Relaxed structures from a DFT study of an adlayer of AlF on W(110)

They can include metastable forms and reference structures, such as a clean host or a free molecule. Learned potentials proposed many of the starting structures, and made any amorphous part.

A slab (AlFW64), relaxed in rev-vdW-DF2 with the first 32 atoms held:
66
Lattice="10.9878 0 0 -3.6626 10.3594 0 0 0 22.5" pbc="T T F"
W 0 0 6
W 2.747 0 6
W 5.494 0 6
W 8.241 0 6
W -0.916 2.59 6
W 1.831 2.59 6
W 4.578 2.59 6
W 7.325 2.59 6
W -1.831 5.18 6
W 0.916 5.18 6
W 3.663 5.18 6
W 6.41 5.18 6
W -2.747 7.769 6
W 0 7.769 6
W 2.747 7.769 6
W 5.494 7.769 6
W 0.916 1.295 8.243
W 3.663 1.295 8.243
W 6.41 1.295 8.243
W 9.156 1.295 8.243
W 0 3.885 8.243
W 2.747 3.885 8.243
W 5.494 3.885 8.243
W 8.241 3.885 8.243
W -0.916 6.475 8.243
W 1.831 6.475 8.243
W 4.578 6.475 8.243
W 7.325 6.475 8.243
W -1.831 9.064 8.243
W 0.916 9.064 8.243
W 3.663 9.064 8.243
W 6.41 9.064 8.243
W -0.001 0.004 10.489
W 2.755 0.011 10.467
W 5.5 -0.001 10.489
W -0.916 2.59 10.491
W 1.829 2.595 10.489
W 4.578 2.59 10.488
W 7.328 2.585 10.489
W -1.83 5.175 10.489
W 0.907 5.186 10.496
W 3.657 5.18 10.489
W 6.402 5.169 10.467
W -2.747 7.769 10.486
W 0.005 7.77 10.489
W 2.747 7.77 10.491
W 5.489 7.769 10.489
W 4.587 10.353 10.496
W 3.658 1.289 12.641
W 5.498 3.891 12.641
W 7.294 6.43 12.646
W -1.8 9.109 12.646
W 0.902 1.303 12.662
W 6.41 1.295 12.657
W 9.159 1.285 12.661
W -0.002 3.895 12.661
W 2.747 3.885 12.657
W 8.254 3.876 12.662
W -0.939 6.491 12.713
W 1.821 6.473 12.661
W 4.566 6.484 12.662
W 6.433 9.048 12.713
W 0.928 9.055 12.662
W 3.673 9.066 12.661
Al -2.747 7.771 14.709
F -2.747 7.769 16.37

A slab (Al4F4W64), relaxed in rev-vdW-DF2 with the first 32 atoms held:
72
Lattice="10.9878 0 0 -3.6626 10.3594 0 0 0 22.5" pbc="T T F"
W 0 0 6
W 2.747 0 6
W 5.494 0 6
W 8.241 0 6
W -0.916 2.59 6
W 1.831 2.59 6
W 4.578 2.59 6
W 7.325 2.59 6
W -1.831 5.18 6
W 0.916 5.18 6
W 3.663 5.18 6
W 6.41 5.18 6
W -2.747 7.769 6
W 0 7.769 6
W 2.747 7.769 6
W 5.494 7.769 6
W 0.916 1.295 8.243
W 3.663 1.295 8.243
W 6.41 1.295 8.243
W 9.156 1.295 8.243
W 0 3.885 8.243
W 2.747 3.885 8.243
W 5.494 3.885 8.243
W 8.241 3.885 8.243
W -0.916 6.475 8.243
W 1.831 6.475 8.243
W 4.578 6.475 8.243
W 7.325 6.475 8.243
W -1.831 9.064 8.243
W 0.916 9.064 8.243
W 3.663 9.064 8.243
W 6.41 9.064 8.243
W -0.006 0.028 10.479
W 2.747 0 10.488
W 8.241 0.001 10.488
W -0.922 2.618 10.479
W 1.832 2.59 10.488
W 4.585 2.563 10.479
W 7.325 2.59 10.488
W -1.838 5.207 10.479
W 0.916 5.18 10.488
W 3.669 5.153 10.48
W 6.41 5.18 10.488
W 2.754 7.743 10.479
W -2.753 7.797 10.479
W 0 7.77 10.488
W 5.494 7.77 10.488
W 1.838 10.333 10.479
W 6.389 1.194 12.71
W 0.919 1.296 12.652
W 3.66 1.296 12.652
W 9.178 1.398 12.709
W 5.473 3.783 12.709
W 0.003 3.885 12.653
W 2.744 3.886 12.652
W 8.262 3.988 12.709
W 4.557 6.373 12.709
W -0.912 6.475 12.652
W 1.828 6.476 12.652
W 7.347 6.578 12.708
W 3.641 8.963 12.709
W -1.828 9.065 12.653
W 0.913 9.066 12.652
W 6.431 9.168 12.709
Al 8.241 0.001 14.756
Al 7.326 2.592 14.758
Al 6.409 5.182 14.755
Al 5.495 7.772 14.757
F 7.784 1.298 16.011
F 6.869 3.886 16.011
F 5.954 6.478 16.011
F 5.036 9.066 16.011

A slab (Al4F4W64), relaxed in rev-vdW-DF2 with the first 32 atoms held:
72
Lattice="10.9878 0 0 -3.6626 10.3594 0 0 0 22.5" pbc="T T F"
W 0 0 6
W 2.747 0 6
W 5.494 0 6
W 8.241 0 6
W -0.916 2.59 6
W 1.831 2.59 6
W 4.578 2.59 6
W 7.325 2.59 6
W -1.831 5.18 6
W 0.916 5.18 6
W 3.663 5.18 6
W 6.41 5.18 6
W -2.747 7.769 6
W 0 7.769 6
W 2.747 7.769 6
W 5.494 7.769 6
W 0.916 1.295 8.243
W 3.663 1.295 8.243
W 6.41 1.295 8.243
W 9.156 1.295 8.243
W 0 3.885 8.243
W 2.747 3.885 8.243
W 5.494 3.885 8.243
W 8.241 3.885 8.243
W -0.916 6.475 8.243
W 1.831 6.475 8.243
W 4.578 6.475 8.243
W 7.325 6.475 8.243
W -1.831 9.064 8.243
W 0.916 9.064 8.243
W 3.663 9.064 8.243
W 6.41 9.064 8.243
W 0 0 10.493
W 2.744 0.002 10.494
W 5.494 0 10.457
W -0.913 2.588 10.494
W 1.831 2.59 10.493
W 4.575 2.592 10.494
W 7.325 2.59 10.457
W -1.832 5.18 10.457
W 0.919 5.178 10.494
W 3.662 5.18 10.492
W 6.407 5.182 10.494
W 0 7.77 10.457
W 2.75 7.768 10.494
W 5.493 7.769 10.493
W 8.238 7.771 10.494
W 4.581 10.357 10.494
W 0.916 1.295 12.664
W 3.649 1.305 12.684
W 6.409 1.295 12.677
W 9.171 1.286 12.684
W 0.014 3.876 12.684
W 2.747 3.885 12.665
W 5.48 3.894 12.683
W 8.241 3.885 12.677
W -0.916 6.475 12.677
W 1.845 6.465 12.684
W 4.578 6.475 12.664
W 7.312 6.484 12.684
W -1.844 9.074 12.684
W 0.916 9.064 12.677
W 3.676 9.056 12.684
W 6.409 9.065 12.664
Al 5.495 -0.001 14.76
Al 7.325 2.591 14.76
Al -1.832 5.178 14.761
Al 0 7.771 14.76
F 7.322 2.59 16.414
F -1.828 5.178 16.415
F -0.005 7.771 16.414
F 1.836 10.356 16.414

A slab (Al6F6W64), relaxed in rev-vdW-DF2 with the first 32 atoms held:
76
Lattice="10.9878 0 0 -3.6626 10.3594 0 0 0 22.5" pbc="T T F"
W 0 0 6
W 2.747 0 6
W 5.494 0 6
W 8.241 0 6
W -0.916 2.59 6
W 1.831 2.59 6
W 4.578 2.59 6
W 7.325 2.59 6
W -1.831 5.18 6
W 0.916 5.18 6
W 3.663 5.18 6
W 6.41 5.18 6
W -2.747 7.769 6
W 0 7.769 6
W 2.747 7.769 6
W 5.494 7.769 6
W 0.916 1.295 8.243
W 3.663 1.295 8.243
W 6.41 1.295 8.243
W 9.156 1.295 8.243
W 0 3.885 8.243
W 2.747 3.885 8.243
W 5.494 3.885 8.243
W 8.241 3.885 8.243
W -0.916 6.475 8.243
W 1.831 6.475 8.243
W 4.578 6.475 8.243
W 7.325 6.475 8.243
W -1.831 9.064 8.243
W 0.916 9.064 8.243
W 3.663 9.064 8.243
W 6.41 9.064 8.243
W 0.013 0.006 10.465
W 8.253 0.011 10.468
W 1.808 2.582 10.475
W 4.559 2.586 10.485
W 7.302 2.593 10.477
W 10.049 2.592 10.48
W 0.916 5.168 10.471
W 3.659 5.175 10.477
W 6.403 5.186 10.493
W 9.152 5.184 10.496
W -2.734 7.78 10.484
W 0.017 7.77 10.476
W 2.766 7.768 10.48
W 5.511 7.772 10.488
W -0.901 10.351 10.497
W 1.839 10.353 10.502
W 0.909 1.281 12.64
W 9.152 1.302 12.647
W 3.679 1.283 12.666
W 6.408 1.308 12.656
W 2.659 3.806 12.684
W 5.433 3.843 12.701
W 8.15 3.845 12.699
W -0.083 3.851 12.732
W 4.593 6.448 12.749
W -0.889 6.516 12.667
W 1.837 6.452 12.691
W 7.387 6.542 12.745
W -1.8 9.054 12.665
W 0.955 9.068 12.718
W 3.736 9.127 12.671
W 6.451 9.107 12.673
Al 2.711 7.81 14.676
Al 3.799 4.877 14.784
Al -1.691 5.035 14.764
Al 1.067 5.094 14.8
Al 5.452 7.933 14.795
Al 6.522 5.29 14.961
F 5.157 4.587 16.002
F 7.985 4.887 16.039
F -0.312 5.235 16.019
F 6.309 6.895 16.004
F 3.926 8.098 16.014
F 2.44 4.87 16.054

A slab (Al6F6W64), relaxed in rev-vdW-DF2 with the first 32 atoms held:
76
Lattice="10.9878 0 0 -3.6626 10.3594 0 0 0 22.5" pbc="T T F"
W 0 0 6
W 2.747 0 6
W 5.494 0 6
W 8.241 0 6
W -0.916 2.59 6
W 1.831 2.59 6
W 4.578 2.59 6
W 7.325 2.59 6
W -1.831 5.18 6
W 0.916 5.18 6
W 3.663 5.18 6
W 6.41 5.18 6
W -2.747 7.769 6
W 0 7.769 6
W 2.747 7.769 6
W 5.494 7.769 6
W 0.916 1.295 8.243
W 3.663 1.295 8.243
W 6.41 1.295 8.243
W 9.156 1.295 8.243
W 0 3.885 8.243
W 2.747 3.885 8.243
W 5.494 3.885 8.243
W 8.241 3.885 8.243
W -0.916 6.475 8.243
W 1.831 6.475 8.243
W 4.578 6.475 8.243
W 7.325 6.475 8.243
W -1.831 9.064 8.243
W 0.916 9.064 8.243
W 3.663 9.064 8.243
W 6.41 9.064 8.243
W -0.005 0.023 10.476
W 8.251 0.007 10.468
W 1.824 2.572 10.454
W 4.578 2.57 10.482
W 7.314 2.596 10.501
W 10.059 2.614 10.482
W -1.84 5.204 10.479
W 0.911 5.17 10.471
W 3.668 5.164 10.489
W 6.402 5.181 10.497
W 2.754 7.749 10.482
W -2.744 7.795 10.476
W 0.014 7.76 10.504
W 5.497 7.772 10.483
W 1.837 10.34 10.475
W -0.904 10.351 10.493
W 0.92 1.302 12.64
W 2.702 3.81 12.618
W -0.008 3.892 12.65
W 3.68 1.266 12.66
W 6.375 1.251 12.675
W 9.159 1.389 12.724
W 8.253 3.987 12.716
W 1.818 6.392 12.722
W -0.909 6.471 12.66
W 7.355 6.581 12.694
W 0.932 9.034 12.696
W -1.815 9.056 12.656
W 3.691 9.065 12.69
W 6.446 9.174 12.684
W 5.44 3.806 12.783
W 4.596 6.466 12.757
Al 3.574 4.994 14.742
Al 2.63 7.872 14.749
Al 7.434 2.518 14.776
Al 6.624 5.113 14.808
Al 5.762 7.716 14.811
Al 4.668 10.253 14.799
F 7.778 1.167 16.007
F 7.087 3.812 16.045
F 6.371 6.47 16.033
F 5.418 9.061 16.017
F 3.709 4.852 16.401
F 2.564 8.024 16.412

A slab (Al6F6W64), relaxed in rev-vdW-DF2 with the first 32 atoms held:
76
Lattice="10.9878 0 0 -3.6626 10.3594 0 0 0 22.5" pbc="T T F"
W 0 0 6
W 2.747 0 6
W 5.494 0 6
W 8.241 0 6
W -0.916 2.59 6
W 1.831 2.59 6
W 4.578 2.59 6
W 7.325 2.59 6
W -1.831 5.18 6
W 0.916 5.18 6
W 3.663 5.18 6
W 6.41 5.18 6
W -2.747 7.769 6
W 0 7.769 6
W 2.747 7.769 6
W 5.494 7.769 6
W 0.916 1.295 8.243
W 3.663 1.295 8.243
W 6.41 1.295 8.243
W 9.156 1.295 8.243
W 0 3.885 8.243
W 2.747 3.885 8.243
W 5.494 3.885 8.243
W 8.241 3.885 8.243
W -0.916 6.475 8.243
W 1.831 6.475 8.243
W 4.578 6.475 8.243
W 7.325 6.475 8.243
W -1.831 9.064 8.243
W 0.916 9.064 8.243
W 3.663 9.064 8.243
W 6.41 9.064 8.243
W 0.014 0.005 10.469
W 5.508 0.005 10.469
W 1.812 2.59 10.483
W 4.551 2.584 10.476
W 7.306 2.59 10.483
W 10.044 2.584 10.476
W 0.918 5.178 10.489
W 3.657 5.177 10.487
W 6.412 5.178 10.489
W 9.151 5.177 10.487
W -2.724 7.773 10.484
W 0.02 7.77 10.479
W 2.77 7.773 10.484
W 5.514 7.77 10.479
W -0.913 10.355 10.493
W 4.581 10.355 10.493
W 0.922 1.273 12.644
W 6.416 1.273 12.644
W 0.968 9.111 12.638
W 6.462 9.111 12.638
W 3.655 1.301 12.663
W 9.149 1.301 12.663
W -0.084 3.819 12.685
W 2.661 3.847 12.721
W 5.409 3.819 12.685
W 8.155 3.847 12.721
W -0.898 6.463 12.71
W 4.596 6.463 12.71
W -1.8 9.059 12.703
W 3.694 9.059 12.703
W 1.868 6.529 12.751
W 7.362 6.529 12.751
Al 0.071 7.828 14.724
Al 5.565 7.828 14.724
Al 1.071 4.981 14.799
Al 6.565 4.981 14.799
Al -1.683 5.115 14.808
Al 3.81 5.115 14.808
F -0.3 4.809 16.013
F 5.194 4.809 16.013
F 2.449 5.064 16.044
F 7.943 5.064 16.044
F 0.068 7.86 16.395
F 5.562 7.86 16.395

A slab (Al6F6W64), relaxed in rev-vdW-DF2 with the first 32 atoms held:
76
Lattice="10.9878 0 0 -3.6626 10.3594 0 0 0 22.5" pbc="T T F"
W 0 0 6
W 2.747 0 6
W 5.494 0 6
W 8.241 0 6
W -0.916 2.59 6
W 1.831 2.59 6
W 4.578 2.59 6
W 7.325 2.59 6
W -1.831 5.18 6
W 0.916 5.18 6
W 3.663 5.18 6
W 6.41 5.18 6
W -2.747 7.769 6
W 0 7.769 6
W 2.747 7.769 6
W 5.494 7.769 6
W 0.916 1.295 8.243
W 3.663 1.295 8.243
W 6.41 1.295 8.243
W 9.156 1.295 8.243
W 0 3.885 8.243
W 2.747 3.885 8.243
W 5.494 3.885 8.243
W 8.241 3.885 8.243
W -0.916 6.475 8.243
W 1.831 6.475 8.243
W 4.578 6.475 8.243
W 7.325 6.475 8.243
W -1.831 9.064 8.243
W 0.916 9.064 8.243
W 3.663 9.064 8.243
W 6.41 9.064 8.243
W 5.481 0.002 10.484
W 8.227 0.006 10.507
W 1.823 2.587 10.477
W 4.566 2.594 10.495
W 7.316 2.587 10.475
W 10.064 2.577 10.472
W -1.822 5.183 10.475
W 0.928 5.176 10.495
W 3.67 5.183 10.477
W 6.418 5.193 10.472
W -2.733 7.763 10.507
W 0.013 7.768 10.484
W 2.757 7.776 10.482
W 5.511 7.775 10.469
W -0.926 10.353 10.482
W 7.308 10.354 10.469
W 8.241 3.885 12.644
W 6.41 9.064 12.641
W 0.852 1.248 12.658
W 3.619 1.261 12.691
W 6.326 1.27 12.709
W 9.12 1.273 12.714
W -0.004 3.834 12.701
W 5.499 3.936 12.7
W -0.832 6.5 12.709
W 1.875 6.509 12.691
W 4.642 6.521 12.658
W 7.362 6.495 12.715
W -1.82 9.065 12.669
W 0.916 9.064 12.652
W 3.651 9.064 12.67
W 2.747 3.885 12.757
Al 7.413 2.622 14.699
Al 9.074 5.145 14.699
Al 1.847 2.357 14.775
Al 3.651 5.407 14.775
Al 4.642 2.736 14.956
Al 0.857 5.024 14.957
F 3.302 1.955 15.928
F 2.196 5.809 15.927
F 6.177 2.44 16.042
F 1.083 3.435 16.01
F 4.416 4.327 16.008
F -0.677 5.325 16.042

A slab (Al8F8W64), relaxed in rev-vdW-DF2 with the first 32 atoms held:
80
Lattice="10.9878 0 0 -3.6626 10.3594 0 0 0 22.5" pbc="T T F"
W 0 0 6
W 2.747 0 6
W 5.494 0 6
W 8.241 0 6
W -0.916 2.59 6
W 1.831 2.59 6
W 4.578 2.59 6
W 7.325 2.59 6
W -1.831 5.18 6
W 0.916 5.18 6
W 3.663 5.18 6
W 6.41 5.18 6
W -2.747 7.769 6
W 0 7.769 6
W 2.747 7.769 6
W 5.494 7.769 6
W 0.916 1.295 8.243
W 3.663 1.295 8.243
W 6.41 1.295 8.243
W 9.156 1.295 8.243
W 0 3.885 8.243
W 2.747 3.885 8.243
W 5.494 3.885 8.243
W 8.241 3.885 8.243
W -0.916 6.475 8.243
W 1.831 6.475 8.243
W 4.578 6.475 8.243
W 7.325 6.475 8.243
W -1.831 9.064 8.243
W 0.916 9.064 8.243
W 3.663 9.064 8.243
W 6.41 9.064 8.243
W 0.024 0 10.476
W 2.771 0 10.476
W 5.517 0 10.476
W 8.264 0 10.476
W 1.808 2.59 10.476
W 4.555 2.59 10.476
W 7.302 2.59 10.476
W 10.049 2.59 10.476
W 0.905 5.178 10.483
W 3.653 5.178 10.483
W 6.399 5.178 10.483
W 9.146 5.178 10.483
W -2.737 7.772 10.483
W 0.01 7.772 10.483
W 2.757 7.772 10.483
W 5.504 7.772 10.483
W 0.915 1.295 12.644
W 3.663 1.295 12.644
W 6.409 1.295 12.644
W 9.156 1.295 12.644
W -0.081 3.835 12.707
W 2.666 3.835 12.707
W 5.413 3.835 12.707
W 8.16 3.835 12.707
W -0.916 6.475 12.732
W 1.831 6.475 12.732
W 4.578 6.475 12.732
W 7.325 6.475 12.732
W -1.75 9.115 12.707
W 0.997 9.115 12.707
W 3.743 9.115 12.707
W 6.49 9.115 12.707
Al -1.595 4.969 14.805
Al 1.151 4.969 14.805
Al 3.898 4.969 14.805
Al 6.646 4.969 14.805
Al -0.236 7.98 14.805
Al 2.511 7.98 14.805
Al 5.259 7.98 14.805
Al 8.005 7.981 14.805
F -0.198 4.902 16.07
F 2.549 4.902 16.07
F 5.297 4.902 16.07
F 8.044 4.902 16.07
F -1.633 8.047 16.07
F 1.113 8.048 16.07
F 3.86 8.049 16.069
F 6.608 8.048 16.07

A slab (Al8F8W64), relaxed in rev-vdW-DF2 with the first 32 atoms held:
80
Lattice="10.9878 0 0 -3.6626 10.3594 0 0 0 22.5" pbc="T T F"
W 0 0 6
W 2.747 0 6
W 5.494 0 6
W 8.241 0 6
W -0.916 2.59 6
W 1.831 2.59 6
W 4.578 2.59 6
W 7.325 2.59 6
W -1.831 5.18 6
W 0.916 5.18 6
W 3.663 5.18 6
W 6.41 5.18 6
W -2.747 7.769 6
W 0 7.769 6
W 2.747 7.769 6
W 5.494 7.769 6
W 0.916 1.295 8.243
W 3.663 1.295 8.243
W 6.41 1.295 8.243
W 9.156 1.295 8.243
W 0 3.885 8.243
W 2.747 3.885 8.243
W 5.494 3.885 8.243
W 8.241 3.885 8.243
W -0.916 6.475 8.243
W 1.831 6.475 8.243
W 4.578 6.475 8.243
W 7.325 6.475 8.243
W -1.831 9.064 8.243
W 0.916 9.064 8.243
W 3.663 9.064 8.243
W 6.41 9.064 8.243
W 5.471 0.002 10.483
W 8.21 0.005 10.485
W 1.82 2.591 10.476
W 4.571 2.584 10.479
W 7.313 2.587 10.491
W 10.059 2.588 10.488
W -1.815 5.178 10.482
W 0.929 5.181 10.482
W 3.673 5.184 10.479
W 6.43 5.183 10.485
W -2.725 7.762 10.488
W 0.027 7.772 10.475
W 2.772 7.773 10.476
W 5.516 7.77 10.475
W -0.946 10.35 10.467
W 7.3 10.356 10.471
W -1.835 9.053 12.65
W 0.917 9.059 12.643
W 3.659 9.067 12.649
W 6.411 9.06 12.643
W 0.822 1.236 12.702
W 3.56 1.225 12.662
W 9.08 1.252 12.697
W 0.008 3.883 12.733
W 2.751 3.88 12.731
W 5.496 3.912 12.704
W -0.822 6.529 12.704
W 1.929 6.525 12.704
W 4.673 6.528 12.692
W 7.391 6.512 12.707
W 6.345 1.261 12.777
W 8.253 3.9 12.758
Al 4.728 2.365 14.674
Al -0.673 2.375 14.8
Al 2.051 2.36 14.792
Al 0.753 5.377 14.798
Al 3.498 5.379 14.792
Al 9.026 5.436 14.8
Al 7.533 2.421 14.856
Al 6.295 5.039 14.96
F 3.502 2.286 16.048
F 7.65 5.76 15.997
F 8.985 2.201 16.052
F 0.728 2.323 16.074
F 6.598 3.412 16.114
F -0.62 5.439 16.078
F 2.11 5.444 16.059
F 4.838 5.451 16.054

A slab (Al8F8W64), relaxed in rev-vdW-DF2 with the first 32 atoms held:
80
Lattice="10.9878 0 0 -3.6626 10.3594 0 0 0 22.5" pbc="T T F"
W 0 0 6
W 2.747 0 6
W 5.494 0 6
W 8.241 0 6
W -0.916 2.59 6
W 1.831 2.59 6
W 4.578 2.59 6
W 7.325 2.59 6
W -1.831 5.18 6
W 0.916 5.18 6
W 3.663 5.18 6
W 6.41 5.18 6
W -2.747 7.769 6
W 0 7.769 6
W 2.747 7.769 6
W 5.494 7.769 6
W 0.916 1.295 8.243
W 3.663 1.295 8.243
W 6.41 1.295 8.243
W 9.156 1.295 8.243
W 0 3.885 8.243
W 2.747 3.885 8.243
W 5.494 3.885 8.243
W 8.241 3.885 8.243
W -0.916 6.475 8.243
W 1.831 6.475 8.243
W 4.578 6.475 8.243
W 7.325 6.475 8.243
W -1.831 9.064 8.243
W 0.916 9.064 8.243
W 3.663 9.064 8.243
W 6.41 9.064 8.243
W 0.019 0.003 10.47
W 8.258 0.005 10.475
W 1.815 2.603 10.454
W 4.564 2.576 10.469
W 7.311 2.584 10.48
W 10.056 2.596 10.483
W 0.909 5.178 10.481
W 3.66 5.176 10.476
W 6.402 5.174 10.473
W 9.152 5.184 10.494
W -2.738 7.777 10.487
W -0.001 7.781 10.505
W 2.757 7.769 10.488
W 5.508 7.762 10.479
W 1.841 10.347 10.501
W -0.899 10.357 10.487
W 3.684 1.27 12.64
W 0.957 1.361 12.621
W 6.432 1.288 12.657
W 9.177 1.297 12.674
W 2.683 3.819 12.671
W 5.427 3.822 12.689
W 8.202 3.841 12.697
W -0.086 3.889 12.746
W 1.826 6.447 12.706
W 7.31 6.445 12.728
W -0.917 6.526 12.698
W 4.58 6.467 12.733
W 0.96 9.066 12.74
W 3.71 9.109 12.68
W 6.427 9.076 12.697
W -1.788 9.107 12.761
Al 0.081 0.078 14.716
Al 2.728 7.757 14.708
Al 6.678 4.821 14.795
Al 3.994 4.873 14.792
Al 1.251 4.969 14.832
Al -2.694 7.701 14.819
Al 5.481 7.887 14.822
Al -1.538 5.009 14.978
F -1.723 6.653 15.929
F 8.031 4.425 16.001
F 2.658 4.747 16.045
F 4.029 7.99 16.033
F -0.055 4.75 16.086
F 5.354 4.874 16.078
F 6.818 7.74 16.076
F -0.026 0.399 16.354

A slab (Al8F8W64), relaxed in rev-vdW-DF2 with the first 32 atoms held:
80
Lattice="10.9878 0 0 -3.6626 10.3594 0 0 0 22.5" pbc="T T F"
W 0 0 6
W 2.747 0 6
W 5.494 0 6
W 8.241 0 6
W -0.916 2.59 6
W 1.831 2.59 6
W 4.578 2.59 6
W 7.325 2.59 6
W -1.831 5.18 6
W 0.916 5.18 6
W 3.663 5.18 6
W 6.41 5.18 6
W -2.747 7.769 6
W 0 7.769 6
W 2.747 7.769 6
W 5.494 7.769 6
W 0.916 1.295 8.243
W 3.663 1.295 8.243
W 6.41 1.295 8.243
W 9.156 1.295 8.243
W 0 3.885 8.243
W 2.747 3.885 8.243
W 5.494 3.885 8.243
W 8.241 3.885 8.243
W -0.916 6.475 8.243
W 1.831 6.475 8.243
W 4.578 6.475 8.243
W 7.325 6.475 8.243
W -1.831 9.064 8.243
W 0.916 9.064 8.243
W 3.663 9.064 8.243
W 6.41 9.064 8.243
W 2.728 0.004 10.48
W 5.485 0.019 10.461
W 1.825 2.591 10.478
W 4.567 2.603 10.495
W 7.32 2.587 10.484
W 10.065 2.577 10.473
W -1.816 5.17 10.479
W 0.929 5.182 10.489
W 3.663 5.191 10.495
W 6.424 5.187 10.492
W -2.732 7.757 10.501
W 0.015 7.77 10.476
W 2.762 7.777 10.481
W 5.511 7.769 10.471
W 7.311 10.345 10.471
W 4.556 10.351 10.476
W 6.429 9.026 12.634
W 0.962 9.128 12.627
W 0.844 1.22 12.69
W 9.085 1.224 12.682
W 3.606 1.268 12.704
W 6.325 1.281 12.71
W -0.003 3.849 12.712
W 5.501 3.933 12.708
W 8.234 3.866 12.709
W -0.872 6.479 12.718
W 4.624 6.507 12.682
W 7.339 6.47 12.705
W 1.893 6.55 12.749
W -1.805 9.063 12.692
W 3.662 9.07 12.652
W 2.725 3.875 12.767
Al -1.81 5.143 14.731
Al -0.052 7.956 14.72
Al -0.639 2.241 14.793
Al 2.054 2.235 14.803
Al 7.618 2.418 14.814
Al 0.903 5.154 14.813
Al 3.677 5.3 14.809
Al 4.786 2.639 14.968
F 3.43 1.945 16.005
F 6.27 2.264 16.033
F 4.609 4.25 15.969
F 0.724 2.237 16.081
F 9.006 2.201 16.057
F -0.53 5.072 16.088
F 2.231 5.414 16.053
F -0.038 8.121 16.383

A slab (Al10F10W64), relaxed in rev-vdW-DF2 with the first 32 atoms held:
84
Lattice="10.9878 0 0 -3.6626 10.3594 0 0 0 22.5" pbc="T T F"
W 0 0 6
W 2.747 0 6
W 5.494 0 6
W 8.241 0 6
W -0.916 2.59 6
W 1.831 2.59 6
W 4.578 2.59 6
W 7.325 2.59 6
W -1.831 5.18 6
W 0.916 5.18 6
W 3.663 5.18 6
W 6.41 5.18 6
W -2.747 7.769 6
W 0 7.769 6
W 2.747 7.769 6
W 5.494 7.769 6
W 0.916 1.295 8.243
W 3.663 1.295 8.243
W 6.41 1.295 8.243
W 9.156 1.295 8.243
W 0 3.885 8.243
W 2.747 3.885 8.243
W 5.494 3.885 8.243
W 8.241 3.885 8.243
W -0.916 6.475 8.243
W 1.831 6.475 8.243
W 4.578 6.475 8.243
W 7.325 6.475 8.243
W -1.831 9.064 8.243
W 0.916 9.064 8.243
W 3.663 9.064 8.243
W 6.41 9.064 8.243
W 0.912 5.181 10.447
W 0 0 10.502
W 2.746 -0.001 10.489
W -0.911 2.588 10.469
W 1.844 2.595 10.482
W 4.588 2.584 10.466
W 7.338 2.585 10.5
W 3.664 5.177 10.483
W 6.407 5.178 10.459
W 9.154 5.178 10.487
W -0.017 7.772 10.487
W 2.743 7.775 10.471
W 5.479 7.767 10.488
W 8.237 7.775 10.468
W 1.837 10.358 10.51
W 4.579 10.357 10.492
W 1.812 6.452 12.638
W 3.701 1.298 12.722
W 6.437 1.321 12.736
W 9.198 1.295 12.739
W 0.968 1.353 12.713
W 0.006 3.917 12.664
W 2.751 3.877 12.678
W 5.499 3.897 12.67
W 8.238 3.874 12.719
W -0.931 6.491 12.696
W 4.576 6.483 12.727
W 7.319 6.451 12.662
W 0.872 9.03 12.741
W 6.37 9.018 12.699
W -1.864 9.081 12.753
W 3.633 9.079 12.761
Al 0.898 5.194 14.748
Al 2.861 7.443 14.724
Al 8.286 0.086 14.844
Al -0.964 2.798 14.766
Al 4.516 2.767 14.762
Al 6.319 5.237 14.761
Al -2.664 7.533 14.768
Al -3.625 10.34 14.817
Al 2.784 0.081 14.856
Al 1.91 9.968 15.063
F 1.381 0.331 16.023
F 6.914 0.434 16.018
F 5.984 10.054 16.019
F 2.304 8.394 16.118
F 0.421 10.167 16.109
F 9.932 2.635 16.425
F 4.337 2.673 16.416
F 1.082 5.343 16.399
F 6.252 5.321 16.421
F -2.558 7.757 16.418

A slab (Al10F10W64), relaxed in rev-vdW-DF2 with the first 32 atoms held:
84
Lattice="10.9878 0 0 -3.6626 10.3594 0 0 0 22.5" pbc="T T F"
W 0 0 6
W 2.747 0 6
W 5.494 0 6
W 8.241 0 6
W -0.916 2.59 6
W 1.831 2.59 6
W 4.578 2.59 6
W 7.325 2.59 6
W -1.831 5.18 6
W 0.916 5.18 6
W 3.663 5.18 6
W 6.41 5.18 6
W -2.747 7.769 6
W 0 7.769 6
W 2.747 7.769 6
W 5.494 7.769 6
W 0.916 1.295 8.243
W 3.663 1.295 8.243
W 6.41 1.295 8.243
W 9.156 1.295 8.243
W 0 3.885 8.243
W 2.747 3.885 8.243
W 5.494 3.885 8.243
W 8.241 3.885 8.243
W -0.916 6.475 8.243
W 1.831 6.475 8.243
W 4.578 6.475 8.243
W 7.325 6.475 8.243
W -1.831 9.064 8.243
W 0.916 9.064 8.243
W 3.663 9.064 8.243
W 6.41 9.064 8.243
W 5.499 0.015 10.486
W 8.241 0.016 10.467
W 1.826 2.575 10.486
W 4.565 2.602 10.485
W 7.314 2.612 10.476
W 10.072 2.573 10.467
W 0.911 5.175 10.489
W 3.66 5.189 10.494
W 6.393 5.188 10.461
W 9.158 5.166 10.484
W -2.73 7.761 10.461
W 0.003 7.76 10.495
W 2.752 7.774 10.489
W 5.492 7.783 10.484
W -3.651 10.337 10.476
W -0.902 10.347 10.485
W 9.157 1.294 12.625
W 7.325 6.474 12.643
W 0.892 1.232 12.679
W 6.435 1.357 12.679
W -0.043 3.805 12.701
W 2.724 3.876 12.72
W 5.478 3.924 12.745
W 8.233 3.868 12.655
W -1.814 9.024 12.746
W 0.94 9.073 12.72
W 3.707 9.144 12.701
W 6.418 9.08 12.655
W 3.663 1.295 12.756
W -0.925 6.391 12.75
W 1.832 6.475 12.761
W 4.588 6.557 12.75
Al 1.52 2.728 14.802
Al 3.753 4.988 14.833
Al 6.679 5.169 14.752
Al 0.584 5.31 14.83
Al 3.079 7.639 14.83
Al 7.973 7.777 14.752
Al -0.09 7.961 14.833
Al 2.144 10.221 14.802
Al 2.511 0.12 14.853
Al 4.816 2.47 14.854
F 5.477 1.195 16.043
F 1.85 1.395 16.043
F 4.107 3.622 16.11
F 0.986 4.003 16.073
F 3.471 6.313 16.097
F 0.193 6.636 16.097
F 2.678 8.946 16.073
F -0.442 9.327 16.111
F 6.767 4.912 16.404
F 7.885 8.035 16.404
